Relaxed point defects in Ca3NF3 (Pm-3m)

Each is one defect in a periodic cell, named by the atoms that it adds and removes. Nearby atoms may have rearranged, and its site needn't be the most stable one. Unless it was free, the lattice is the bulk crystal's, which may come from another functional.

One interstitial H atom (Ca24F24HN8, charge +1), relaxed in r2SCAN+rVV10:
57
Lattice="9.5278 0 0 0 9.5278 0 0 0 9.5278" pbc="T T T"
Ca 7.131 2.377 0.014
F 9.526 2.373 0.009
Ca 2.377 7.131 0.013
Ca 7.139 7.139 0.007
F 2.373 9.525 0.009
Ca 2.325 2.324 0.132
F 0.005 0.004 2.41
F 4.753 0.001 2.378
N 2.38 2.38 2.407
Ca 4.778 2.376 2.369
N 7.147 2.381 2.383
Ca 9.511 2.38 2.414
F 0.002 4.752 2.376
Ca 2.377 4.777 2.368
F 4.751 4.751 2.353
Ca 7.139 4.769 2.374
N 2.381 7.146 2.383
Ca 4.769 7.139 2.374
N 7.145 7.145 2.383
Ca 9.521 7.141 2.381
Ca 2.38 9.511 2.414
Ca 7.142 9.521 2.381
Ca 2.408 2.407 4.723
Ca 7.178 2.381 4.747
Ca 2.381 7.178 4.747
F 2.388 0.049 4.811
F 7.154 0.006 4.772
F 0.049 2.388 4.811
F 4.774 2.375 4.761
F 2.375 4.774 4.761
F 7.143 4.753 4.764
F 4.753 7.143 4.764
Ca 7.142 7.142 4.759
F 0.006 7.154 4.771
Ca 4.895 2.325 7.089
N 7.171 2.38 7.145
F 4.711 4.711 7.11
Ca 7.131 4.777 7.139
F 9.526 4.773 7.119
Ca 2.325 4.895 7.088
Ca 4.778 7.132 7.139
N 7.147 7.147 7.147
N 2.38 7.171 7.145
Ca 9.511 7.178 7.145
F 4.774 9.526 7.122
Ca 7.177 9.511 7.145
F 0.049 0.049 7.154
N 2.396 2.396 7.16
Ca 9.487 2.407 7.169
Ca 2.407 9.487 7.169
H 2.982 2.985 7.749
F 7.142 0.001 9.519
F 4.711 2.363 9.475
F 2.364 4.711 9.475
F 7.134 4.751 9.513
F 0.002 7.142 9.518
F 4.751 7.134 9.513

One interstitial H atom (Ca24F24HN8, charge -1), loosely relaxed in r2SCAN+rVV10:
57
Lattice="9.5278 0 0 0 9.5278 0 0 0 9.5278" pbc="T T T"
F 7.128 0.003 0.001
Ca 2.313 2.315 0.03
F 4.78 2.403 0.003
F 2.405 4.779 0.003
F 0.004 7.128 0.001
Ca 7.151 7.151 0.006
H 0.691 0.705 0.697
Ca 2.309 0.03 2.315
Ca 0.03 2.318 2.319
F 4.78 0.001 2.429
Ca 7.169 0.002 2.41
N 2.422 2.421 2.421
Ca 4.767 2.371 2.377
N 7.163 2.377 2.372
F 0.002 4.777 2.427
Ca 2.379 4.767 2.379
F 4.779 4.777 2.418
Ca 7.165 4.757 2.379
N 7.144 7.143 2.38
Ca 0.001 7.161 2.411
N 2.376 7.162 2.371
Ca 4.757 7.17 2.379
F 9.45 9.446 2.96
F 2.399 0.002 4.78
F 0.003 2.399 4.779
Ca 2.378 2.374 4.767
F 4.779 2.395 4.779
Ca 7.167 2.375 4.754
F 2.397 4.778 4.779
F 7.134 4.764 4.764
F 4.765 7.134 4.764
Ca 7.148 7.147 4.766
F 9.522 7.061 4.788
Ca 2.376 7.167 4.752
F 7.066 9.521 4.788
F 9.521 4.789 7.025
F 4.79 9.521 7.027
F 0.002 0 7.127
Ca 7.15 0.012 7.147
N 7.142 2.387 7.142
F 4.764 4.763 7.126
Ca 7.147 4.772 7.144
Ca 0.008 7.148 7.146
N 2.384 7.143 7.141
Ca 4.768 7.146 7.144
N 7.15 7.153 7.149
Ca 2.41 0.001 7.162
Ca 0 2.409 7.16
N 2.374 2.376 7.165
Ca 4.755 2.374 7.166
Ca 2.375 4.757 7.163
F 9.449 2.963 9.445
F 2.96 9.448 9.448
Ca 7.167 2.41 9.526
F 7.061 4.792 9.521
F 4.792 7.063 9.52
Ca 2.411 7.164 9.524

One interstitial H atom (Ca24F24HN8, atomic moments summing to 0.4 μB), loosely relaxed in r2SCAN+rVV10:
57
Lattice="9.5278 0 0 0 9.5278 0 0 0 9.5278" pbc="T T T"
F 9.526 7.144 0.001
F 7.146 9.525 0.001
H 1.78 1.791 1.811
F 4.749 4.749 2.311
N 2.431 2.427 2.429
Ca 4.785 2.367 2.368
N 7.119 2.366 2.366
Ca 9.438 2.359 2.366
F 9.518 4.739 2.363
Ca 2.366 4.785 2.367
Ca 7.129 4.753 2.369
N 2.364 7.117 2.367
Ca 4.751 7.128 2.369
N 7.124 7.125 2.37
Ca 9.503 7.126 2.393
Ca 2.363 9.438 2.367
F 4.741 9.517 2.364
Ca 7.126 9.504 2.393
F 9.461 9.461 2.631
F 4.748 2.358 4.748
F 9.518 2.373 4.744
F 2.357 4.747 4.747
F 7.12 4.749 4.749
F 4.749 7.119 4.748
F 2.372 9.518 4.744
Ca 2.366 2.366 4.786
Ca 7.128 2.367 4.753
Ca 2.367 7.128 4.753
Ca 7.136 7.135 4.755
F 9.516 7.108 4.769
F 7.109 9.515 4.769
N 2.365 2.368 7.12
Ca 4.752 2.366 7.129
N 7.125 2.372 7.126
Ca 9.505 2.386 7.129
F 4.748 4.748 7.085
Ca 2.367 4.755 7.129
Ca 7.135 4.757 7.135
F 9.516 4.764 7.062
N 2.37 7.128 7.127
Ca 4.755 7.133 7.135
N 7.135 7.137 7.136
Ca 9.515 7.139 7.144
Ca 2.387 9.507 7.129
F 4.765 9.514 7.065
Ca 7.14 9.517 7.144
F 9.526 9.524 7.15
Ca 2.363 2.359 9.441
F 4.741 2.373 9.516
Ca 7.126 2.386 9.505
F 9.463 2.615 9.466
F 2.372 4.738 9.518
F 7.111 4.765 9.515
Ca 2.387 7.124 9.506
F 4.765 7.111 9.514
Ca 7.141 7.14 9.514
F 2.618 9.463 9.467
